Relaxed structures from a DFT study of Sn at the Σ5 (310)[001] symmetric tilt grain boundary in fcc Rh

They can include metastable forms and reference structures, such as a clean host or a free molecule. Learned potentials proposed many of the starting structures, and made any amorphous part.

A periodic cell (Rh151Sn), relaxed in r2SCAN with the first 24 atoms held:
152
Lattice="7.6012 6.0093 0 -7.6012 6.0093 0 0 0 23.541" pbc="T T T"
Rh -1.9 2.79 0.584
Rh 1.9 2.79 0.584
Rh -1.9 8.799 0.584
Rh 1.9 8.799 0.584
Rh 0 0.885 0.99
Rh -3.801 6.894 0.99
Rh 0 6.894 0.99
Rh 3.801 6.894 0.99
Rh -5.701 5.105 1.767
Rh -1.9 5.105 1.767
Rh 1.9 5.105 1.767
Rh 5.701 5.105 1.767
Rh -1.9 2.1 21.774
Rh 1.9 2.1 21.774
Rh -1.9 8.109 21.774
Rh 1.9 8.109 21.774
Rh -3.8 3.89 22.551
Rh 0 3.889 22.551
Rh 3.8 3.89 22.551
Rh 0 9.899 22.551
Rh -5.701 5.795 22.957
Rh -1.9 5.795 22.957
Rh 1.9 5.794 22.957
Rh 5.701 5.795 22.957
Rh -3.8 3.296 2.265
Rh 0 3.298 2.265
Rh 3.8 3.299 2.261
Rh 0.001 9.308 2.262
Rh -1.899 1.501 2.849
Rh -5.7 7.511 2.846
Rh -1.9 7.509 2.85
Rh 1.901 7.51 2.848
Rh -3.802 5.692 3.481
Rh 0 5.693 3.482
Rh 3.797 5.695 3.48
Rh 0.002 11.705 3.48
Rh -1.901 3.889 4.11
Rh 1.901 3.884 4.106
Rh -1.901 9.908 4.091
Rh 1.898 9.892 4.106
Rh 0 2.092 4.682
Rh -3.804 8.101 4.681
Rh 0.001 8.1 4.68
Rh 3.8 8.102 4.682
Rh -5.713 6.306 5.246
Rh 1.912 6.307 5.246
Rh -1.902 6.309 5.261
Rh 5.699 6.314 5.261
Rh -3.804 4.495 5.881
Rh -0.001 4.496 5.881
Rh 3.797 4.5 5.878
Rh -0.001 10.51 5.878
Rh -1.903 2.674 6.5
Rh 1.897 2.692 6.505
Rh -1.903 8.71 6.457
Rh 1.898 8.7 6.505
Rh 0.001 0.896 7.082
Rh -3.83 6.895 7.065
Rh 0.022 6.895 7.065
Rh 3.791 6.905 7.084
Rh -5.697 5.117 7.655
Rh -1.905 5.079 7.651
Rh 1.889 5.116 7.655
Rh 5.698 5.103 7.658
Rh -3.812 3.297 8.285
Rh 0.004 3.297 8.285
Rh 3.785 3.331 8.284
Rh 0.01 9.338 8.283
Rh -5.695 7.493 8.925
Sn -1.905 7.511 8.931
Rh 1.885 7.492 8.926
Rh 5.697 7.498 8.912
Rh -3.827 5.663 9.537
Rh 0.019 5.662 9.536
Rh 3.803 5.708 9.5
Rh -0.008 11.72 9.5
Rh -1.903 3.885 9.998
Rh 1.916 3.89 10.012
Rh 1.878 9.899 10.011
Rh -1.904 9.957 10.038
Rh 0.003 2.12 10.784
Rh 3.793 8.128 10.784
Rh -3.853 8.116 10.871
Rh 0.043 8.117 10.868
Rh -5.73 6.205 11.199
Rh -1.904 6.16 11.233
Rh 1.921 6.206 11.198
Rh 5.698 6.252 11.201
Rh -1.904 3.22 12.359
Rh 1.879 3.242 12.372
Rh -1.905 9.233 12.371
Rh 1.914 9.249 12.371
Rh -3.82 5.121 12.777
Rh 0.006 5.121 12.779
Rh 3.801 5.13 12.769
Rh -0.015 11.139 12.768
Rh -5.709 6.921 13.544
Rh 1.899 6.921 13.544
Rh -1.905 6.917 13.558
Rh 5.696 6.92 13.553
Rh -3.808 8.723 14.043
Rh 0 8.723 14.044
Rh -0.008 2.715 14.053
Rh 3.801 8.725 14.053
Rh -5.709 4.513 14.639
Rh -1.905 4.51 14.633
Rh 1.898 4.513 14.64
Rh 5.696 4.508 14.633
Rh -0.004 0.316 15.262
Rh -3.806 6.325 15.261
Rh -0.001 6.325 15.261
Rh 3.797 6.325 15.262
Rh -1.901 2.121 15.894
Rh 1.899 2.119 15.889
Rh -1.902 8.133 15.89
Rh 1.9 8.129 15.889
Rh -3.803 3.916 16.466
Rh -0.003 3.916 16.466
Rh 3.797 3.914 16.465
Rh -0.001 9.924 16.465
Rh -5.705 5.706 17.041
Rh -1.904 5.706 17.04
Rh 1.897 5.706 17.042
Rh 5.697 5.703 17.039
Rh -0.003 1.505 17.663
Rh -3.804 7.515 17.662
Rh -0.002 7.515 17.662
Rh 3.798 7.514 17.663
Rh -1.902 3.315 18.285
Rh 1.898 3.314 18.284
Rh -1.902 9.323 18.284
Rh 1.899 9.324 18.284
Rh -3.803 5.105 18.86
Rh -0.003 5.105 18.86
Rh 3.799 5.105 18.861
Rh -0.003 11.114 18.861
Rh -5.705 6.9 19.435
Rh -1.904 6.899 19.435
Rh 1.897 6.899 19.435
Rh 5.697 6.9 19.434
Rh -0.001 2.696 20.063
Rh -3.803 8.704 20.063
Rh -0.002 8.704 20.063
Rh 3.798 8.704 20.063
Rh -5.701 4.509 20.692
Rh -1.901 4.509 20.691
Rh 1.9 4.509 20.691
Rh 5.701 4.509 20.691
Rh -0.001 0.296 21.276
Rh -3.801 6.305 21.276
Rh -0.001 6.305 21.277
Rh 3.8 6.305 21.276

A slab (Rh152Sn), relaxed in r2SCAN with the first 24 atoms held:
153
Lattice="7.6012 6.0093 0 -7.6012 6.0093 0 0 0 35.29" pbc="T T F"
Rh -1.902 2.07 15.888
Rh 1.899 2.069 15.888
Rh -1.902 8.079 15.888
Rh 1.899 8.079 15.888
Rh -3.802 3.863 16.633
Rh -0.002 3.863 16.633
Rh 3.799 3.863 16.633
Rh -0.002 9.872 16.633
Rh -5.702 5.768 17.058
Rh -1.902 5.768 17.058
Rh 1.899 5.768 17.058
Rh 5.699 5.768 17.058
Rh -1.902 2.848 18.229
Rh 1.899 2.848 18.229
Rh -1.902 8.857 18.229
Rh 1.899 8.857 18.229
Rh -0.002 0.94 18.611
Rh -3.802 6.949 18.611
Rh -0.002 6.949 18.611
Rh 3.799 6.949 18.611
Rh -5.702 5.164 19.42
Rh -1.902 5.164 19.42
Rh 1.899 5.164 19.42
Rh 5.699 5.164 19.42
Sn -0.005 1.432 5.706
Rh -1.912 3.288 6.45
Rh 1.901 3.291 6.449
Rh -1.92 9.276 6.485
Rh 1.908 9.277 6.483
Rh -3.796 5.045 7.037
Rh 3.786 5.045 7.037
Rh -0.005 5.087 7.038
Rh -0.007 11.054 6.995
Rh -5.674 6.857 7.555
Rh -1.91 6.868 7.57
Rh 1.9 6.868 7.572
Rh 5.663 6.857 7.555
Rh -3.817 8.66 8.115
Rh -0.005 8.652 8.116
Rh 3.804 8.661 8.114
Rh -0.005 2.694 8.16
Rh -1.903 10.503 8.743
Rh 1.891 10.502 8.742
Rh -1.902 4.492 8.757
Rh 1.892 4.493 8.757
Rh -0.004 0.296 9.357
Rh -3.793 6.305 9.369
Rh -0.004 6.299 9.36
Rh 3.783 6.305 9.372
Rh -1.901 2.073 9.947
Rh 1.892 2.073 9.946
Rh -1.903 8.087 9.943
Rh 1.894 8.087 9.943
Rh -3.8 3.878 10.549
Rh 3.792 3.878 10.55
Rh -0.004 9.891 10.544
Rh -0.005 3.891 10.578
Rh -5.703 5.673 11.132
Rh -1.9 5.676 11.148
Rh 5.696 5.673 11.132
Rh 1.893 5.677 11.15
Rh -0.004 1.468 11.758
Rh -3.804 7.481 11.759
Rh -0.003 7.486 11.76
Rh 3.797 7.481 11.76
Rh -1.903 3.265 12.365
Rh 1.898 3.264 12.365
Rh -1.904 9.274 12.356
Rh 1.899 9.274 12.356
Rh -3.805 5.068 12.947
Rh 3.799 5.068 12.947
Rh -0.003 11.075 12.945
Rh -0.002 5.071 12.959
Rh -5.705 6.867 13.54
Rh -1.903 6.868 13.541
Rh 1.896 6.868 13.542
Rh 5.697 6.868 13.54
Rh -0.003 2.661 14.159
Rh -3.802 8.671 14.16
Rh -0.003 8.675 14.165
Rh 3.796 8.671 14.16
Rh -1.903 4.473 14.781
Rh 1.9 4.473 14.781
Rh -1.903 10.483 14.777
Rh 1.899 10.483 14.777
Rh -0.002 0.26 15.368
Rh -3.803 6.27 15.371
Rh -0.002 6.271 15.372
Rh 3.8 6.271 15.37
Rh -3.802 3.355 19.918
Rh -0.001 3.355 19.918
Rh 3.8 3.354 19.918
Rh -0.001 9.364 19.918
Rh -1.902 1.558 20.498
Rh 1.899 1.559 20.498
Rh -1.902 7.568 20.498
Rh 1.899 7.568 20.498
Rh -3.803 5.757 21.128
Rh -0.003 5.757 21.128
Rh 3.798 5.757 21.128
Rh -0.003 11.766 21.128
Rh -1.904 3.952 21.749
Rh 1.897 3.952 21.749
Rh -1.904 9.961 21.749
Rh 1.897 9.961 21.749
Rh -0.003 2.15 22.334
Rh -3.804 8.16 22.335
Rh -0.003 8.16 22.335
Rh 3.798 8.16 22.335
Rh -5.704 6.359 22.927
Rh -1.903 6.359 22.927
Rh 1.898 6.359 22.927
Rh 5.699 6.359 22.927
Rh -3.804 4.565 23.528
Rh -0.003 4.565 23.528
Rh 3.797 4.565 23.528
Rh -0.003 10.574 23.528
Rh -1.903 2.757 24.148
Rh 1.897 2.757 24.148
Rh -1.904 8.767 24.148
Rh 1.897 8.767 24.148
Rh -0.004 0.966 24.733
Rh -3.805 6.975 24.733
Rh -0.004 6.975 24.733
Rh 3.797 6.975 24.733
Rh -5.705 5.17 25.343
Rh -1.904 5.17 25.343
Rh 1.897 5.17 25.343
Rh 5.697 5.17 25.343
Rh -3.805 3.395 25.924
Rh -0.004 3.395 25.924
Rh 3.797 3.395 25.924
Rh -0.004 9.404 25.924
Rh -1.906 1.577 26.531
Rh 1.895 1.577 26.531
Rh -1.906 7.587 26.531
Rh 1.895 7.587 26.531
Rh -3.806 5.745 27.17
Rh -0.006 5.745 27.17
Rh 3.795 5.745 27.17
Rh -0.006 11.754 27.17
Rh -1.905 3.954 27.715
Rh 1.896 3.954 27.715
Rh -1.905 9.963 27.715
Rh 1.896 9.963 27.715
Rh -0.005 2.141 28.246
Rh -3.806 8.15 28.246
Rh -0.005 8.15 28.246
Rh 3.796 8.15 28.246
Rh -5.706 6.385 28.795
Rh -1.906 6.385 28.795
Rh 1.895 6.385 28.795
Rh 5.696 6.385 28.795

A slab (Rh151Sn), relaxed in r2SCAN with the first 24 atoms held:
152
Lattice="7.6012 6.0093 0 -7.6012 6.0093 0 0 0 35.29" pbc="T T F"
Rh -1.902 2.07 15.888
Rh 1.899 2.069 15.888
Rh -1.902 8.079 15.888
Rh 1.899 8.079 15.888
Rh -3.802 3.863 16.633
Rh -0.002 3.863 16.633
Rh 3.799 3.863 16.633
Rh -0.002 9.872 16.633
Rh -5.702 5.768 17.058
Rh -1.902 5.768 17.058
Rh 1.899 5.768 17.058
Rh 5.699 5.768 17.058
Rh -1.902 2.848 18.229
Rh 1.899 2.848 18.229
Rh -1.902 8.857 18.229
Rh 1.899 8.857 18.229
Rh -0.002 0.94 18.611
Rh -3.802 6.949 18.611
Rh -0.002 6.949 18.611
Rh 3.799 6.949 18.611
Rh -5.702 5.164 19.42
Rh -1.902 5.164 19.42
Rh 1.899 5.164 19.42
Rh 5.699 5.164 19.42
Rh -1.906 3.29 6.497
Rh 1.895 3.29 6.497
Rh -1.906 9.3 6.497
Rh 1.895 9.3 6.497
Rh -3.805 5.056 7.045
Rh -0.005 5.056 7.045
Rh 3.796 5.056 7.046
Rh -0.005 11.065 7.045
Rh -5.705 6.869 7.576
Rh -1.905 6.869 7.576
Rh 1.896 6.869 7.576
Rh 5.697 6.869 7.576
Rh -0.005 2.651 8.122
Rh -3.806 8.66 8.122
Rh -0.005 8.66 8.122
Rh 3.795 8.66 8.122
Rh -1.906 4.493 8.761
Rh 1.895 4.493 8.761
Rh -1.905 10.502 8.761
Rh 1.895 10.502 8.761
Rh -0.004 0.301 9.367
Rh -3.804 6.31 9.367
Rh -0.004 6.311 9.367
Rh 3.797 6.311 9.367
Rh -1.904 2.076 9.948
Rh 1.897 2.076 9.948
Rh -1.904 8.085 9.948
Rh 1.897 8.085 9.948
Rh -3.804 3.881 10.557
Rh -0.004 3.881 10.557
Rh 3.797 3.881 10.557
Rh -0.004 9.89 10.557
Rh -5.704 5.673 11.143
Rh -1.903 5.673 11.143
Rh 1.897 5.673 11.143
Rh 5.698 5.673 11.143
Rh -0.003 1.471 11.763
Rh -3.804 7.481 11.763
Rh -0.003 7.481 11.763
Rh 3.797 7.481 11.763
Rh -1.902 3.263 12.362
Rh 1.898 3.263 12.362
Rh -1.903 9.273 12.362
Rh 1.898 9.273 12.362
Rh -3.803 5.068 12.952
Rh -0.003 5.068 12.952
Rh 3.798 5.067 12.951
Rh -0.003 11.077 12.951
Rh -5.704 6.868 13.544
Rh -1.904 6.868 13.544
Rh 1.897 6.868 13.544
Rh 5.697 6.868 13.544
Rh -0.003 2.662 14.162
Rh -3.803 8.671 14.162
Rh -0.003 8.671 14.162
Rh 3.798 8.671 14.162
Rh -1.902 4.473 14.78
Rh 1.899 4.473 14.78
Rh -1.902 10.483 14.779
Rh 1.899 10.482 14.78
Rh -0.001 0.261 15.372
Rh -3.802 6.271 15.372
Rh -0.001 6.271 15.373
Rh 3.799 6.27 15.371
Rh -3.802 3.357 19.917
Rh -0.001 3.356 19.916
Rh 3.797 3.354 19.913
Rh 0.001 9.363 19.913
Rh -1.902 1.561 20.495
Rh 1.898 1.558 20.495
Rh -1.902 7.571 20.497
Rh 1.9 7.567 20.495
Rh -3.802 5.757 21.125
Rh -0.004 5.757 21.125
Rh 3.8 5.757 21.124
Rh -0.006 11.767 21.123
Rh 1.896 3.949 21.747
Rh -1.904 3.95 21.746
Rh 1.897 9.959 21.748
Rh -1.904 9.959 21.757
Rh -0.001 2.151 22.333
Rh -3.804 8.16 22.332
Rh -0.002 8.159 22.331
Rh 3.794 8.16 22.332
Rh -5.7 6.363 22.918
Rh -1.903 6.359 22.92
Rh 1.893 6.362 22.919
Rh 5.698 6.358 22.924
Rh -3.805 4.564 23.525
Rh -0.003 4.564 23.526
Rh 3.788 4.567 23.529
Rh 0.005 10.577 23.526
Rh -1.904 2.758 24.142
Rh -1.904 8.78 24.12
Rh 1.903 2.75 24.151
Rh 1.891 8.761 24.151
Rh -0.004 0.966 24.725
Rh -3.795 6.97 24.736
Rh -0.016 6.97 24.736
Rh 3.796 6.976 24.725
Rh -5.714 5.166 25.318
Rh -1.905 5.175 25.346
Rh 1.906 5.166 25.32
Rh 5.696 5.165 25.339
Rh -3.798 3.399 25.924
Rh -0.012 3.4 25.925
Rh 3.804 3.378 25.933
Rh -0.012 9.389 25.932
Rh -1.905 1.561 26.516
Rh 1.898 1.572 26.528
Rh -1.906 7.595 26.537
Rh 1.89 7.581 26.528
Rh -3.812 5.743 27.16
Rh -0.003 5.744 27.161
Rh 3.796 5.739 27.154
Rh -0.006 11.748 27.154
Rh -1.908 3.934 27.707
Rh 1.877 3.957 27.706
Rh -1.905 9.965 27.711
Rh 1.912 9.965 27.705
Rh 0 2.127 28.237
Rh 3.788 8.137 28.237
Rh -3.836 8.159 28.272
Rh 0.023 8.161 28.272
Rh -5.727 6.366 28.786
Rh 1.915 6.367 28.785
Rh 5.695 6.385 28.79
Sn -1.907 6.352 29.032

A slab (Rh151Sn), relaxed in r2SCAN with the first 24 atoms held:
152
Lattice="7.6012 6.0093 0 -7.6012 6.0093 0 0 0 35.29" pbc="T T F"
Rh -1.902 2.07 15.888
Rh 1.899 2.069 15.888
Rh -1.902 8.079 15.888
Rh 1.899 8.079 15.888
Rh -3.802 3.863 16.633
Rh -0.002 3.863 16.633
Rh 3.799 3.863 16.633
Rh -0.002 9.872 16.633
Rh -5.702 5.768 17.058
Rh -1.902 5.768 17.058
Rh 1.899 5.768 17.058
Rh 5.699 5.768 17.058
Rh -1.902 2.848 18.229
Rh 1.899 2.848 18.229
Rh -1.902 8.857 18.229
Rh 1.899 8.857 18.229
Rh -0.002 0.94 18.611
Rh -3.802 6.949 18.611
Rh -0.002 6.949 18.611
Rh 3.799 6.949 18.611
Rh -5.702 5.164 19.42
Rh -1.902 5.164 19.42
Rh 1.899 5.164 19.42
Rh 5.699 5.164 19.42
Rh -1.906 3.291 6.495
Rh 1.895 3.291 6.495
Rh -1.906 9.301 6.495
Rh 1.895 9.301 6.495
Rh -3.805 5.057 7.043
Rh -0.005 5.057 7.043
Rh 3.796 5.057 7.043
Rh -0.005 11.066 7.043
Rh -5.705 6.87 7.573
Rh -1.905 6.87 7.573
Rh 1.896 6.87 7.573
Rh 5.697 6.87 7.573
Rh -0.005 2.652 8.12
Rh -3.806 8.661 8.12
Rh -0.005 8.661 8.12
Rh 3.795 8.661 8.12
Rh -1.905 4.494 8.759
Rh 1.895 4.494 8.759
Rh -1.905 10.503 8.759
Rh 1.895 10.503 8.759
Rh -0.004 0.302 9.365
Rh -3.805 6.311 9.365
Rh -0.004 6.311 9.365
Rh 3.797 6.311 9.365
Rh -1.904 2.077 9.947
Rh 1.897 2.077 9.947
Rh -1.904 8.086 9.947
Rh 1.897 8.086 9.947
Rh -3.804 3.882 10.556
Rh -0.004 3.882 10.556
Rh 3.797 3.882 10.556
Rh -0.004 9.891 10.556
Rh -5.704 5.674 11.141
Rh -1.903 5.674 11.141
Rh 1.897 5.674 11.141
Rh 5.698 5.674 11.141
Rh -0.003 1.472 11.762
Rh -3.804 7.481 11.762
Rh -0.003 7.481 11.762
Rh 3.797 7.481 11.762
Rh -1.902 3.264 12.361
Rh 1.898 3.264 12.361
Rh -1.903 9.273 12.361
Rh 1.898 9.273 12.361
Rh -3.803 5.068 12.95
Rh -0.003 5.068 12.951
Rh 3.798 5.068 12.95
Rh -0.003 11.077 12.951
Rh -5.704 6.869 13.543
Rh -1.904 6.869 13.543
Rh 1.897 6.868 13.543
Rh 5.697 6.868 13.543
Rh -0.003 2.662 14.162
Rh -3.803 8.671 14.162
Rh -0.003 8.672 14.162
Rh 3.798 8.672 14.161
Rh -1.902 4.473 14.779
Rh 1.899 4.473 14.779
Rh -1.902 10.483 14.779
Rh 1.899 10.483 14.779
Rh -0.001 0.262 15.372
Rh -3.802 6.271 15.371
Rh -0.001 6.271 15.372
Rh 3.799 6.27 15.371
Rh -3.802 3.357 19.916
Rh -0.001 3.356 19.914
Rh 3.8 3.358 19.915
Rh -0.001 9.365 19.915
Rh -1.902 1.559 20.497
Rh 1.9 1.561 20.496
Rh -1.903 7.57 20.496
Rh 1.899 7.568 20.497
Rh -3.804 5.759 21.124
Rh -0.004 5.756 21.127
Rh 3.798 5.757 21.136
Rh -0.002 11.766 21.128
Rh -1.904 3.952 21.745
Rh 1.896 9.962 21.746
Rh 1.9 3.953 21.751
Rh -1.908 9.961 21.751
Rh 0.003 2.154 22.328
Rh -3.805 8.16 22.335
Rh -0.01 8.164 22.329
Rh 3.797 8.161 22.332
Rh -5.703 6.361 22.924
Rh -1.904 6.361 22.924
Rh 1.887 6.364 22.927
Rh 5.708 6.364 22.926
Rh -3.804 4.568 23.523
Rh -0.001 4.561 23.527
Rh 3.796 4.572 23.525
Rh -0.006 10.571 23.527
Rh -1.904 2.76 24.139
Rh 1.897 8.77 24.14
Rh 1.902 2.759 24.157
Rh -1.912 8.767 24.156
Rh -0.007 0.969 24.716
Rh -3.806 6.981 24.742
Rh -0.001 6.979 24.717
Rh 3.795 6.979 24.733
Rh -5.703 5.175 25.336
Rh -1.907 5.175 25.336
Rh 1.901 5.168 25.341
Rh 5.692 5.167 25.34
Rh -3.804 3.381 25.911
Rh -0.005 3.402 25.92
Rh -0.005 9.411 25.92
Rh 3.795 3.376 25.953
Rh -1.898 1.571 26.518
Rh 1.897 1.574 26.543
Rh -1.91 7.584 26.545
Rh 1.889 7.579 26.518
Rh -3.806 5.728 27.133
Rh 3.797 5.747 27.166
Rh -0.021 5.764 27.156
Rh 0.007 11.773 27.155
Rh -1.914 3.951 27.704
Rh 1.858 3.984 27.725
Rh -1.87 9.992 27.724
Rh 1.902 9.96 27.704
Rh -0.021 2.142 28.241
Rh 0.012 8.152 28.24
Rh 3.795 8.153 28.234
Sn -3.809 8.284 28.627
Rh -5.702 6.36 28.812
Rh -1.912 6.364 28.813
Rh 1.886 6.412 28.797
Rh 5.706 6.413 28.798
